Relaxed point defects in SbZrInHf2Rb3CsO12 (P3m1)

Each is one defect in a periodic cell, named by the atoms that it adds and removes. Nearby atoms may have rearranged, and its site needn't be the most stable one. Unless it was free, the lattice is the bulk crystal's, which may come from another functional.

One O vacancy (Cs3Hf6In3O35Rb9Sb3Zr3, charge +2), loosely relaxed in r2SCAN:
62
Lattice="0 0 10.162 8.8284 5.0971 0 0 10.1941 0" pbc="T T T"
Sb 2.952 5.08 0.034
Sb 0.019 10.196 0.033
Sb 5.925 10.172 0.036
O 0.044 1.648 1.226
O 1.538 4.237 1.226
O 4.37 4.243 1.197
O 2.95 6.713 1.199
O 1.454 9.387 1.197
O 4.503 9.358 1.194
O 7.347 9.352 1.16
O 5.92 11.812 1.193
O 7.434 14.481 1.2
Rb 0.027 6.811 1.287
Rb 5.887 6.766 1.287
Rb 2.969 11.88 1.349
Zr 2.969 8.456 2.234
Zr 8.775 8.527 2.185
Zr 5.934 13.59 2.234
Rb 0.032 0.02 3.503
Rb 2.941 5.063 3.502
Rb 5.909 10.183 3.455
O 7.389 7.688 3.727
O 8.808 10.149 3.727
O 5.884 5.024 3.774
O 4.352 7.634 3.763
O 1.537 7.686 3.774
O 3.035 10.085 3.799
O 4.557 12.723 3.8
O 7.339 12.807 3.764
O 1.435 2.572 4.439
Hf 0.004 6.83 4.83
Hf 5.859 6.779 4.829
Hf 3.096 11.806 4.834
In 8.59 8.635 5.281
In 5.893 3.428 5.373
In 2.921 8.478 5.372
O 4.048 2.53 6.449
O 0.024 5.286 6.386
O 5.845 5.301 6.406
O 7.2 7.538 6.384
O 1.272 7.583 6.404
O 4.581 7.6 6.397
O 2.77 10.524 6.449
O 7.48 12.617 6.396
Rb 2.931 5.137 6.735
Rb 8.787 5.088 6.736
Rb 5.877 10.2 6.741
Hf 0.005 6.806 7.985
Hf 5.879 6.787 7.984
Hf 3.063 11.825 8.132
Cs 0.031 3.381 8.785
Cs 5.908 3.41 8.854
Cs 2.943 8.47 8.854
O 1.446 0.847 9.029
O 2.932 3.422 9.027
O 1.507 5.902 9.038
O 4.376 5.913 9.03
O 7.413 5.939 9.038
O 0.009 8.545 9.03
O 5.906 8.544 9.022
O 7.325 11.001 9.021
O 4.502 10.993 9.058

One O vacancy (Cs3Hf6In3O35Rb9Sb3Zr3, charge +1, atomic moments summing to 0.6 μB), loosely relaxed in r2SCAN:
62
Lattice="0 0 10.162 8.8284 5.0971 0 0 10.1941 0" pbc="T T T"
Sb 2.947 5.083 0.037
Sb 0.015 10.199 0.038
Sb 5.928 10.17 0.057
O 0.03 1.636 1.22
O 4.376 4.25 1.2
O 1.542 4.255 1.22
O 2.956 6.722 1.205
O 1.451 9.378 1.201
O 4.49 9.366 1.2
O 7.347 9.352 1.213
O 5.906 11.819 1.199
O 7.429 14.47 1.206
Rb 0.026 6.793 1.303
Rb 5.903 6.777 1.302
Rb 2.963 11.883 1.305
Zr 2.97 8.462 2.246
Zr 5.928 13.587 2.246
Zr 0.011 3.393 2.275
Rb 2.965 5.084 3.498
Rb 0.025 10.185 3.499
Rb 5.94 10.165 3.482
O 0.026 5.024 3.791
O 5.895 5.023 3.789
O 1.543 7.68 3.79
O 4.372 7.651 3.768
O 7.436 7.666 3.794
O 3.048 10.094 3.786
O 4.554 12.71 3.787
O 7.333 12.78 3.769
O 1.494 2.538 3.854
Hf 3.024 11.847 4.753
Hf 5.881 6.802 4.855
Hf 8.823 11.896 4.856
In 0 3.401 5.418
In 5.87 3.424 5.378
In 2.912 8.499 5.378
O 4.026 2.546 6.396
O 5.83 5.3 6.418
O 1.265 7.595 6.416
O 4.548 7.602 6.407
O 7.135 7.561 6.426
O 8.796 10.428 6.426
O 2.738 10.535 6.394
O 7.463 12.645 6.406
Rb 8.765 5.092 6.747
Rb 2.918 5.153 6.746
Rb 5.902 10.186 6.737
Hf 5.88 6.801 7.986
Hf 8.822 11.896 7.988
Hf 3.031 11.843 8.076
Cs 0.011 3.392 8.858
Cs 5.895 3.41 8.86
Cs 2.937 8.48 8.86
O 1.443 0.843 9.021
O 2.934 3.425 9.019
O 1.505 5.918 9.043
O 4.366 5.916 9.039
O 7.398 5.932 9.044
O 5.89 8.545 9.044
O 0.001 8.553 9.039
O 4.485 11.002 9.031
O 7.315 11.014 9.043

One Rb vacancy (Cs3Hf6In3O36Rb8Sb3Zr3, charge -1), loosely relaxed in r2SCAN:
62
Lattice="0 0 10.162 8.8284 5.0971 0 0 10.1941 0" pbc="T T T"
Sb 0.004 0.003 0.007
Sb 2.946 5.098 0.006
Sb 5.889 10.196 0.006
O 0.003 1.651 1.143
O 7.406 4.276 1.145
O 1.432 9.373 1.142
O 1.524 4.271 1.173
O 4.376 4.281 1.172
O 2.942 6.746 1.172
O 4.46 9.378 1.172
O 7.313 9.368 1.171
O 5.895 11.843 1.172
Rb 2.942 1.7 1.274
Rb 0.004 6.802 1.273
Rb 5.891 6.798 1.273
Zr 0.003 3.343 2.237
Zr 2.895 8.526 2.237
Zr 5.941 13.623 2.236
Rb 5.89 10.194 3.445
Rb 2.945 5.101 3.452
O 1.431 2.615 3.749
O 5.859 5.03 3.748
O 1.551 7.658 3.748
O 7.405 7.71 3.748
O 2.984 10.128 3.748
O 7.284 12.749 3.75
O 4.455 2.572 3.752
O 0.003 5.057 3.751
O 4.381 7.669 3.753
Hf 2.925 1.69 4.807
Hf 0.008 6.822 4.806
Hf 5.908 6.787 4.806
In 0.005 3.406 5.333
In 5.885 3.397 5.333
In 2.954 8.495 5.332
O 1.637 2.462 6.377
O 0.001 5.298 6.368
O 5.888 5.284 6.376
O 4.591 7.549 6.371
O 1.317 7.551 6.374
O 7.199 7.553 6.373
O 2.948 10.381 6.376
O 4.246 12.641 6.367
O 7.523 12.652 6.376
Rb 0.007 0.004 6.507
Rb 2.946 5.098 6.7
Rb 5.888 10.193 6.703
Hf 2.936 1.694 7.933
Hf 0.005 6.81 7.933
Hf 5.899 6.792 7.933
Cs 0.003 3.402 8.817
Cs 5.887 3.399 8.819
Cs 2.949 8.495 8.816
O 1.427 0.824 8.979
O 2.945 3.444 8.996
O 1.516 5.926 8.996
O 4.378 5.924 8.996
O 7.409 5.921 8.979
O 5.89 8.542 8.997
O 0.005 8.552 8.978
O 4.456 11.021 8.997
O 7.32 11.024 8.995

One Hf vacancy (Cs3Hf5In3O36Rb9Sb3Zr3, charge -4), relaxed in r2SCAN:
62
Lattice="0 0 10.162 8.8284 5.0971 0 0 10.1941 0" pbc="T T T"
O 7.479 4.32 1.139
O 2.941 6.655 1.139
O 7.232 9.417 1.139
O 1.494 4.291 1.166
O 4.39 4.291 1.165
Rb 5.884 6.798 1.236
O 8.801 6.757 1.167
O 1.422 9.345 1.166
O 4.461 9.346 1.166
O 5.909 11.854 1.166
Rb 8.826 11.895 1.236
Rb 2.94 1.701 1.437
Zr 5.926 3.425 2.246
Zr 2.942 8.446 2.246
Zr 8.783 8.523 2.245
Rb 0.153 0.091 3.472
Rb 2.941 4.924 3.471
Rb 5.732 10.284 3.472
O 1.154 2.737 3.667
O 4.73 2.734 3.667
O 6.026 5.106 3.713
O 1.535 7.525 3.714
O 4.352 7.52 3.709
O 7.281 7.765 3.714
O 2.945 9.829 3.667
O 8.688 10.206 3.709
O 7.433 12.862 3.713
Hf 5.884 6.798 4.784
Hf 8.827 11.894 4.784
In 0.041 3.374 5.347
In 5.84 3.374 5.346
In 2.941 8.547 5.347
O 5.885 5.284 6.36
O 1.308 7.548 6.359
O 4.572 7.551 6.358
O 7.19 7.555 6.359
O 8.823 10.382 6.358
O 7.517 12.651 6.36
O 1.478 2.543 6.617
O 4.398 2.541 6.611
O 2.939 10.207 6.617
Rb 0.043 0.026 6.699
Rb 2.94 5.045 6.697
Rb 5.838 10.22 6.697
Hf 2.941 1.7 7.659
Hf 5.884 6.797 7.905
Hf 8.827 11.894 7.905
Cs 0.001 3.397 8.874
Cs 5.88 3.397 8.873
Cs 2.941 8.499 8.874
O 1.42 0.822 9.034
O 2.941 3.455 9.033
O 1.502 5.929 8.963
O 4.379 5.928 8.963
O 7.386 5.928 8.964
O 5.884 8.534 8.964
O 4.461 11.016 9.032
O 7.322 11.026 8.964
O 8.825 13.63 8.964
Sb 0.033 0.022 10.142
Sb 2.941 5.058 10.141
Sb 5.849 10.215 10.142

One Hf vacancy (Cs3Hf5In3O36Rb9Sb3Zr3, charge -3, atomic moments summing to 0.8 μB), loosely relaxed in r2SCAN:
62
Lattice="0 0 10.162 8.8284 5.0971 0 0 10.1941 0" pbc="T T T"
O 7.483 4.323 1.137
O 2.942 6.675 1.126
O 7.251 9.407 1.125
O 1.501 4.288 1.159
O 4.385 4.288 1.153
Rb 0.001 6.802 1.235
Rb 5.887 6.798 1.235
O 8.818 6.761 1.16
O 1.435 9.357 1.159
O 4.463 9.354 1.159
O 5.905 11.85 1.154
Rb 2.944 1.703 1.508
Zr 5.93 3.427 2.246
Zr 2.944 8.451 2.239
Zr 8.789 8.521 2.239
Rb 0.141 0.084 3.467
Rb 2.941 4.927 3.461
Rb 5.734 10.283 3.461
O 1.147 2.74 3.7
O 4.735 2.737 3.672
O 6.023 5.103 3.714
O 1.535 7.52 3.705
O 4.346 7.512 3.703
O 7.276 7.767 3.704
O 2.945 9.821 3.698
O 8.676 10.206 3.702
O 7.43 12.862 3.714
Hf 5.882 6.794 4.774
Hf 8.824 11.894 4.774
In 2.934 8.497 5.321
In 8.819 8.493 5.319
In 5.832 3.369 5.351
O 0.01 5.272 6.358
O 5.865 5.287 6.362
O 7.196 7.548 6.357
O 1.304 7.557 6.358
O 4.57 7.571 6.358
O 7.508 12.632 6.362
O 1.494 2.497 6.607
O 4.372 2.528 6.636
O 2.905 10.242 6.609
Rb 0.015 0.009 6.696
Rb 2.945 5.054 6.687
Rb 5.846 10.219 6.687
Hf 2.993 11.92 7.806
Hf -0.001 6.798 7.907
Hf 5.885 6.798 7.908
Cs 5.905 3.41 8.881
Cs 2.941 8.494 8.858
Cs 8.825 8.497 8.857
O 1.435 0.833 9.023
O 2.931 3.452 9.029
O 1.507 5.921 8.959
O 4.375 5.925 8.959
O 7.397 5.936 8.962
O 0.009 8.537 8.961
O 5.88 8.541 8.959
O 4.455 11.011 9.029
O 7.317 11.024 8.96
Sb 0.039 0.024 10.143
Sb 2.941 5.071 10.146
Sb 5.861 10.209 10.146

One Zr vacancy (Cs3Hf6In3O36Rb9Sb3Zr2, charge -4), loosely relaxed in r2SCAN:
62
Lattice="0 0 10.162 8.8284 5.0971 0 0 10.1941 0" pbc="T T T"
O 0.003 1.432 1.061
O 1.706 4.383 1.06
O 4.485 4.355 1.135
O 3.071 6.803 1.135
O 1.416 9.232 1.135
O 4.346 9.452 1.135
O 7.127 9.481 1.061
O 5.76 11.901 1.135
O 7.416 14.329 1.135
Rb 2.72 1.83 1.336
Rb 0.001 6.538 1.336
Rb 6.113 6.928 1.337
Zr 5.886 3.399 2.193
Zr 2.944 8.495 2.193
Rb 0.003 0.179 3.36
Rb 2.79 5.008 3.362
Rb 6.043 10.106 3.361
O 5.843 5.021 3.756
O 4.327 7.647 3.755
O 1.516 7.725 3.754
O 2.991 10.118 3.755
O 4.505 12.741 3.754
O 7.315 12.821 3.755
O 1.531 2.515 3.948
O 0.003 5.165 3.948
O 7.301 7.613 3.949
Hf 5.829 6.763 4.855
Hf 0.002 6.863 4.853
Hf 3.002 11.861 4.852
In 0.003 3.399 5.201
In 5.887 3.399 5.317
In 2.944 8.495 5.317
O 5.873 5.258 6.385
O 1.325 7.578 6.383
O 4.547 7.553 6.386
O 2.961 10.356 6.384
O 4.283 12.648 6.383
O 7.506 12.678 6.385
O 1.63 2.459 6.482
O 0.001 5.279 6.482
O 7.2 7.555 6.48
Rb 0.002 0.031 6.654
Rb 2.919 5.083 6.654
Rb 5.914 10.179 6.654
Hf 2.898 1.726 7.936
Hf 0.001 6.744 7.936
Hf 5.932 6.823 7.937
Cs 5.886 3.4 8.795
Cs 2.944 8.494 8.795
O 3.012 3.458 8.932
O 7.376 5.858 8.932
O 1.558 5.976 8.932
O 5.818 8.556 8.932
O 1.454 10.955 8.931
O 7.271 11.074 8.931
O 4.386 5.931 8.951
O 0.001 8.53 8.951
O 4.445 11.027 8.951
Cs 0 3.399 9.146
Sb 3.013 5.138 10.128
Sb 0.001 10.116 10.13
Sb 5.819 10.235 10.13

One Zr vacancy (Cs3Hf6In3O36Rb9Sb3Zr2, charge -3, atomic moments summing to 0.8 μB), loosely relaxed in r2SCAN:
62
Lattice="0 0 10.162 8.8284 5.0971 0 0 10.1941 0" pbc="T T T"
O 0 1.455 1.048
O 1.686 4.369 1.044
O 7.146 9.466 1.049
O 4.457 4.336 1.14
O 3.044 6.793 1.137
O 1.412 9.28 1.146
O 4.366 9.436 1.135
O 5.799 11.875 1.146
O 7.411 14.356 1.135
Rb 2.75 1.818 1.332
Rb 0.008 6.569 1.334
Rb 6.073 6.907 1.35
Zr 2.947 8.498 2.21
Zr 5.89 13.593 2.211
Rb 2.785 5.009 3.359
Rb 8.825 5.274 3.373
Rb 6.037 10.102 3.374
O 2.999 10.115 3.748
O 7.316 12.831 3.749
O 5.832 5.018 3.755
O 4.319 7.639 3.755
O 1.515 7.733 3.751
O 4.511 12.737 3.75
O 1.532 2.513 3.935
O 7.296 7.609 3.945
O 8.827 10.265 3.937
Hf 0.001 6.863 4.849
Hf 3.002 11.86 4.848
Hf 5.83 6.764 4.858
In 0.003 3.399 5.19
In 5.887 3.398 5.325
In 2.944 8.496 5.325
O 5.884 5.263 6.394
O 1.326 7.568 6.386
O 4.556 7.56 6.395
O 2.954 10.359 6.386
O 4.276 12.653 6.384
O 7.506 12.67 6.387
O 1.623 2.463 6.478
O 0.002 5.27 6.479
O 7.209 7.56 6.487
Rb 2.92 5.083 6.649
Rb 0.003 0.029 6.651
Rb 5.912 10.181 6.651
Hf 2.887 1.732 7.924
Hf 5.943 6.83 7.927
Hf 8.827 11.828 7.924
Cs 5.885 3.399 8.796
Cs 2.944 8.495 8.796
O 3.003 3.465 8.941
O 1.557 5.962 8.945
O 0.001 8.515 8.949
O 1.443 10.961 8.942
O 4.433 11.034 8.95
O 7.271 11.061 8.942
O 4.401 5.939 8.953
O 7.388 5.877 8.964
O 5.84 8.556 8.964
Cs 0.015 3.406 9.104
Sb 3.026 5.146 10.111
Sb 0.002 10.095 10.113
Sb 5.802 10.244 10.114

One Sb vacancy (Cs3Hf6In3O36Rb9Sb2Zr3, charge -5), loosely relaxed in r2SCAN:
62
Lattice="0 0 10.162 8.8284 5.0971 0 0 10.1941 0" pbc="T T T"
Rb 2.756 1.591 1.169
O 4.293 4.252 1.164
O 1.538 4.353 1.166
O 3.004 6.688 1.165
Rb 6.075 6.688 1.172
Rb 0.002 7.014 1.171
O 4.54 9.349 1.166
O 7.294 9.451 1.164
O 5.83 11.786 1.165
O 0.002 1.87 1.349
O 1.621 9.26 1.346
O 7.214 4.164 1.355
Zr 5.807 3.353 2.211
Zr 0.001 3.492 2.21
Zr 3.024 8.449 2.21
Rb 0.003 0.001 3.231
Rb 2.944 5.099 3.438
Rb 5.887 10.196 3.438
O 4.404 2.543 3.76
O 1.435 2.62 3.78
O 5.845 5.03 3.783
O 0.002 5.113 3.761
O 1.552 7.646 3.781
O 4.429 7.64 3.761
O 7.398 7.716 3.782
O 2.985 10.128 3.779
O 7.279 12.741 3.783
Hf 2.945 1.7 4.828
Hf 0.002 6.797 4.83
Hf 5.888 6.797 4.83
In 0.002 3.354 5.329
In 5.927 3.422 5.331
In 2.907 8.519 5.328
O 4.324 2.496 6.304
O 0.001 5.203 6.306
O 4.506 7.594 6.306
O 1.689 2.51 6.355
O 5.812 5.305 6.357
O 1.332 7.476 6.354
O 7.14 7.609 6.354
O 3.02 10.402 6.354
O 7.501 12.576 6.357
Rb 2.944 5.096 6.694
Rb 5.887 10.196 6.694
Rb 0 0.001 6.978
Hf 3.05 1.761 7.941
Hf 0.002 6.673 7.942
Hf 5.78 6.859 7.943
O 1.654 0.955 8.823
O 7.176 6.053 8.827
O 0.002 8.285 8.825
Cs 0.001 3.185 8.908
Cs 6.074 3.507 8.911
Cs 2.759 8.602 8.908
O 3.02 3.5 8.98
O 1.524 5.827 8.98
O 4.287 5.962 8.979
O 5.808 8.6 8.979
O 7.307 10.927 8.98
O 4.542 11.06 8.981
Sb 2.944 5.097 10.149
Sb 5.887 10.196 10.149

One Sb vacancy (Cs3Hf6In3O36Rb9Sb2Zr3, charge -4, atomic moments summing to 0.8 μB), loosely relaxed in r2SCAN:
62
Lattice="0 0 10.162 8.8284 5.0971 0 0 10.1941 0" pbc="T T T"
O 4.295 4.249 1.15
Rb 2.784 1.607 1.207
O 1.538 4.352 1.155
O 3.002 6.696 1.155
Rb 6.076 6.689 1.174
Rb 0.003 7.009 1.178
O 4.537 9.35 1.157
O 7.301 9.446 1.154
O 5.828 11.788 1.15
O 0.022 1.875 1.343
O 1.634 9.273 1.34
O 7.21 14.353 1.351
Zr 5.808 3.354 2.212
Zr 0.003 3.491 2.213
Zr 3.024 8.451 2.212
Rb 0.002 0.001 3.222
Rb 2.947 5.103 3.43
Rb 5.893 10.194 3.43
O 4.406 2.543 3.785
O 1.437 2.622 3.8
O 5.844 5.028 3.785
O 0.01 5.106 3.773
O 4.426 7.649 3.77
O 1.552 7.652 3.784
O 7.402 7.713 3.782
O 2.987 10.128 3.798
O 7.276 12.74 3.788
Hf 2.937 1.695 4.827
Hf 0.003 6.801 4.823
Hf 5.889 6.797 4.821
In 5.927 3.422 5.329
In 2.907 8.514 5.335
In 8.827 8.454 5.334
O 4.322 2.495 6.332
O 4.504 7.588 6.319
O 8.823 10.302 6.323
O 1.68 2.493 6.386
O 5.819 5.301 6.361
O 1.326 7.477 6.36
O 7.139 7.606 6.356
O 3.001 10.403 6.384
O 7.501 12.584 6.367
Rb 2.939 5.107 6.677
Rb 5.889 10.184 6.677
Rb 8.813 5.09 6.92
Hf 3.102 1.792 7.908
Hf 5.77 6.86 7.926
Hf 8.825 11.753 7.924
O 7.195 6.059 8.816
O 0.021 8.3 8.822
Cs 6.089 3.516 8.919
Cs 8.825 8.259 8.915
Cs 2.734 8.613 8.914
O 1.64 11.136 8.857
O 3.006 3.486 8.97
O 1.516 5.836 8.973
O 4.278 5.96 8.965
O 5.808 8.593 8.973
O 7.301 10.922 8.965
O 4.519 11.054 8.972
Sb 2.942 5.104 10.153
Sb 5.89 10.19 10.153

One In vacancy (Cs3Hf6In2O36Rb9Sb3Zr3, charge -3), loosely relaxed in r2SCAN:
62
Lattice="0 0 10.162 8.8284 5.0971 0 0 10.1941 0" pbc="T T T"
Sb 0 0.041 0.005
Sb 2.906 5.074 0.003
Sb 5.922 10.172 0.005
O 0 1.638 1.166
Rb 2.931 1.705 1.244
O 1.525 4.277 1.166
O 4.366 4.275 1.181
O 2.943 6.739 1.181
Rb -0.001 6.782 1.244
Rb 5.898 6.803 1.245
O 1.423 9.371 1.183
O 4.463 9.372 1.183
O 7.305 9.374 1.164
O 5.885 11.837 1.183
O 7.406 14.469 1.183
Zr 5.885 3.397 2.238
Zr 2.943 8.493 2.238
Zr 8.827 8.494 2.496
Rb 0 0.024 3.468
Rb 2.923 5.086 3.466
Rb 5.909 10.181 3.467
O 1.533 2.514 3.603
O 0.003 5.166 3.603
O 7.301 7.611 3.606
O 4.47 2.597 3.748
O 5.901 5.024 3.747
O 1.543 7.67 3.748
O 4.36 7.693 3.747
O 2.931 10.12 3.747
O 7.288 12.766 3.747
Hf 2.922 1.708 4.844
Hf 5.907 6.808 4.843
Hf 8.828 11.869 4.844
In 2.945 8.493 5.333
In 5.886 13.591 5.333
O 1.805 2.354 6.41
O 5.786 5.229 6.38
O 7.023 7.449 6.41
O 4.482 7.492 6.381
O 1.307 7.66 6.378
O 3.043 10.323 6.38
O 8.824 10.579 6.41
O 4.349 12.586 6.378
O 7.523 12.766 6.381
Rb 0.001 0.139 6.676
Rb 2.819 5.025 6.676
Rb 6.008 10.122 6.676
Hf 0 6.839 7.904
Hf 5.848 6.773 7.906
Hf 2.98 11.87 7.903
Cs 0 3.396 8.626
Cs 2.943 8.493 8.832
Cs 5.885 13.591 8.833
O 2.954 3.42 8.993
O 1.498 5.942 8.993
O 4.319 5.89 9.008
O 7.373 5.922 8.994
O 5.874 8.519 8.994
O 0 8.603 9.009
O 1.456 11.019 8.995
O 4.509 10.987 9.008
O 7.329 11.04 8.994

One In vacancy (Cs3Hf6In2O36Rb9Sb3Zr3, charge -2, atomic moments summing to 0.8 μB), loosely relaxed in r2SCAN:
62
Lattice="0 0 10.162 8.8284 5.0971 0 0 10.1941 0" pbc="T T T"
Sb 0.005 0.046 0.012
Sb 2.909 5.076 0.007
Sb 5.929 10.174 0.012
O 0.008 1.645 1.171
Rb 2.938 1.708 1.246
O 1.527 4.279 1.162
O 4.371 4.273 1.172
O 2.944 6.744 1.172
Rb 0.006 6.787 1.246
Rb 5.899 6.803 1.247
O 1.429 9.377 1.179
O 4.47 9.376 1.18
O 7.316 9.377 1.171
O 5.894 11.838 1.18
O 7.413 14.473 1.181
Zr 5.889 3.403 2.224
Zr 2.951 8.496 2.224
Zr 8.824 8.491 2.476
Rb 0.004 0.03 3.467
Rb 2.937 5.092 3.454
Rb 5.913 10.18 3.467
O 1.54 2.529 3.613
O 0.019 5.165 3.615
O 7.306 7.615 3.61
O 4.483 2.594 3.743
O 1.548 7.682 3.743
O 5.904 5.023 3.752
O 4.361 7.695 3.751
O 2.944 10.126 3.754
O 7.299 12.777 3.754
Hf 2.939 1.706 4.817
Hf 0.008 6.791 4.812
Hf 5.908 6.807 4.832
In 5.874 3.393 5.326
In 2.937 8.487 5.327
O 1.772 2.297 6.399
O 5.781 5.225 6.383
O 7.016 7.445 6.413
O 4.477 7.489 6.384
O 1.298 7.635 6.375
O 3.001 10.336 6.385
O 8.752 10.58 6.398
O 4.323 12.592 6.375
O 7.51 12.716 6.386
Rb 2.828 5.028 6.671
Rb 8.814 5.23 6.682
Rb 5.987 10.108 6.683
Hf 5.848 6.772 7.924
Hf 0.011 6.855 7.942
Hf 2.997 11.871 7.938
Cs 8.819 8.487 8.646
Cs 5.887 3.401 8.833
Cs 2.949 8.494 8.833
O 2.95 3.424 8.984
O 1.499 5.937 8.983
O 4.316 5.889 9.004
O 7.376 5.923 8.999
O 5.877 8.521 9
O 0.005 8.605 9.009
O 1.458 11.022 8.997
O 4.512 10.991 9.009
O 7.333 11.041 8.996

One interstitial O atom (Cs3Hf6In3O37Rb9Sb3Zr3, charge -2), loosely relaxed in r2SCAN:
64
Lattice="0 0 10.162 8.8284 5.0971 0 0 10.1941 0" pbc="T T T"
O 4.357 4.277 1.15
O 7.356 4.255 1.078
O 2.946 6.728 1.141
O 8.825 6.772 1.134
O 4.508 9.33 1.099
O 7.327 9.381 1.138
O 1.514 4.292 1.157
Rb 5.89 6.789 1.231
O 1.422 9.394 1.165
O 5.91 11.826 1.166
Rb 0.021 6.827 1.257
Rb 2.942 11.886 1.269
Zr 0.02 3.413 2.229
Zr 5.829 13.556 2.227
Zr 3.01 8.523 2.271
Rb 8.59 5.103 3.291
Rb 5.984 10.2 3.44
Rb 2.947 5.089 3.451
O 4.403 7.578 3.622
O 3.367 10.08 3.574
O 1.422 2.674 3.717
O 5.842 5.031 3.74
O 0.008 5.068 3.728
O 1.554 7.651 3.731
O 7.398 7.695 3.741
O 4.491 12.753 3.677
O 7.32 12.776 3.726
Hf 0.013 6.817 4.805
Hf 5.831 6.814 4.793
Hf 2.795 11.738 4.854
O 1.457 10.347 5.028
In 0.008 3.358 5.339
In 5.823 3.388 5.306
In 2.785 8.694 5.37
O 4.196 2.555 6.346
O 4.515 7.601 6.296
O 8.822 10.373 6.348
O 5.807 5.312 6.359
O 1.277 7.523 6.398
O 7.148 7.576 6.363
O 7.484 12.638 6.353
O 1.622 2.497 6.456
O 3.307 10.419 6.589
Rb 2.918 5.12 6.678
Rb 5.945 10.214 6.679
Rb 8.597 5.073 6.811
Hf 5.848 6.83 7.902
Hf 2.964 11.904 7.921
Hf 8.827 11.897 7.916
Cs 0.002 3.398 8.809
Cs 5.876 3.417 8.794
Cs 2.934 8.515 8.831
O 5.887 8.567 8.948
O 1.42 0.831 8.991
O 2.947 3.479 9.014
O 1.494 5.932 8.983
O 4.357 5.949 8.968
O 7.341 5.972 9.022
O 7.323 11.028 8.988
O 8.821 13.624 9.001
O 4.476 11.08 9.057
Sb 2.938 5.116 10.145
Sb 8.822 5.102 10.148
Sb 5.896 10.201 10.14

One interstitial O atom (Cs3Hf6In3O37Rb9Sb3Zr3, charge -1, atomic moments summing to 0.9 μB), relaxed in r2SCAN:
64
Lattice="0 0 10.162 8.8284 5.0971 0 0 10.1941 0" pbc="T T T"
O 7.346 4.257 1.078
O 8.819 6.766 1.127
O 4.477 9.342 1.144
O 1.508 4.294 1.155
O 4.342 4.276 1.154
O 2.943 6.735 1.15
O 1.397 9.378 1.16
O 7.312 9.379 1.158
O 5.889 11.827 1.175
Rb 8.817 11.909 1.245
Rb 2.925 1.702 1.257
Rb 5.873 6.801 1.252
Zr 0.01 3.416 2.225
Zr 5.828 3.371 2.215
Zr 2.93 8.495 2.223
Rb 8.546 5.134 3.285
Rb 2.932 5.1 3.449
O 3.218 10.193 3.549
Rb 5.925 10.202 3.453
O 1.421 2.678 3.743
O 5.806 5.063 3.736
O 1.538 7.645 3.702
O 7.381 7.698 3.741
O 8.806 10.166 3.723
O 4.475 12.767 3.711
O 7.301 12.799 3.73
O 4.332 7.687 3.76
Hf 0.009 6.82 4.796
Hf 5.844 6.82 4.822
O 1.598 10.234 4.876
Hf 2.885 11.843 4.861
In 0.004 3.382 5.335
In 5.854 3.408 5.314
In 2.899 8.581 5.379
O 4.195 2.576 6.348
O 0.014 5.282 6.347
O 1.607 2.407 6.42
O 5.868 5.306 6.363
O 1.297 7.528 6.377
O 4.548 7.557 6.378
O 7.165 7.575 6.363
O 7.505 12.645 6.355
O 3.311 10.42 6.531
Rb 2.925 5.109 6.689
Rb 8.712 5.101 6.744
Rb 5.963 10.205 6.703
Hf 0.001 6.8 7.915
Hf 5.863 6.815 7.924
Hf 2.972 11.883 7.935
Cs 0.004 3.398 8.804
Cs 5.88 3.407 8.793
Cs 2.94 8.506 8.825
O 2.941 3.464 9
O 1.503 5.934 8.985
O 4.367 5.936 8.987
O 7.372 5.948 8.995
O 5.888 8.551 8.983
O 1.433 11.014 8.988
O 7.325 11.026 8.999
O 8.825 13.634 8.979
O 4.474 11.056 9.052
Sb 2.934 5.104 10.14
Sb 8.813 5.1 10.131
Sb 5.889 10.193 10.158

One interstitial Cs atom (Cs4Hf6In3O36Rb9Sb3Zr3, charge +1), loosely relaxed in r2SCAN:
64
Lattice="0 0 10.162 8.8284 5.0971 0 0 10.1941 0" pbc="T T T"
O 4.465 9.352 1.038
O 7.306 9.352 1.035
O 5.886 11.899 1.012
O 0.014 1.668 1.137
O 1.508 4.308 1.122
O 4.348 4.321 1.128
O 7.423 4.321 1.131
O 2.928 6.765 1.137
O 1.434 9.405 1.12
Rb 2.929 1.734 1.23
Rb 0.011 6.83 1.226
Rb 5.884 6.836 1.205
Zr 5.885 3.411 2.113
Zr 0 3.425 2.16
Zr 2.939 8.521 2.162
Cs 5.887 10.34 3.174
Rb 0.015 0.018 3.411
Rb 2.932 5.114 3.411
O 4.469 2.607 3.638
O 5.888 5.024 3.622
O 7.309 12.803 3.638
O 1.415 2.608 3.702
O 0.024 5.041 3.704
O 1.533 7.704 3.704
O 4.388 7.688 3.725
O 7.39 7.688 3.724
O 2.922 10.138 3.704
Hf 5.888 6.66 4.725
Hf 2.95 1.74 4.76
Hf 8.826 11.932 4.759
In 5.888 3.461 5.195
In 0.024 3.385 5.29
In 2.928 8.486 5.29
Rb 5.912 9.242 5.858
O 4.086 2.737 6.22
O 7.679 12.919 6.225
O 1.584 2.386 6.335
O 5.882 5.231 6.324
O 4.481 7.305 6.319
O 7.298 7.288 6.315
O 1.359 7.489 6.335
O 3.145 10.436 6.326
O 8.638 10.431 6.326
Rb 2.876 5.11 6.676
Rb 0.068 10.196 6.676
Rb 5.873 11.474 7.122
Hf 2.844 1.768 7.924
Hf 5.885 6.739 7.88
Hf 0.093 6.864 7.921
O 5.883 8.644 8.736
Cs 2.977 8.546 8.754
Cs 8.79 8.546 8.753
Cs 5.886 3.618 8.943
O 1.414 0.872 8.964
O 2.916 3.494 8.962
O 1.524 5.969 8.965
O 4.367 5.971 8.988
O 7.401 5.97 8.99
O 0.023 8.589 8.962
O 4.348 11.114 9.067
O 7.413 11.114 9.058
Sb 5.885 10.206 10.042
Sb 0.01 0.038 10.133
Sb 2.93 5.135 10.133
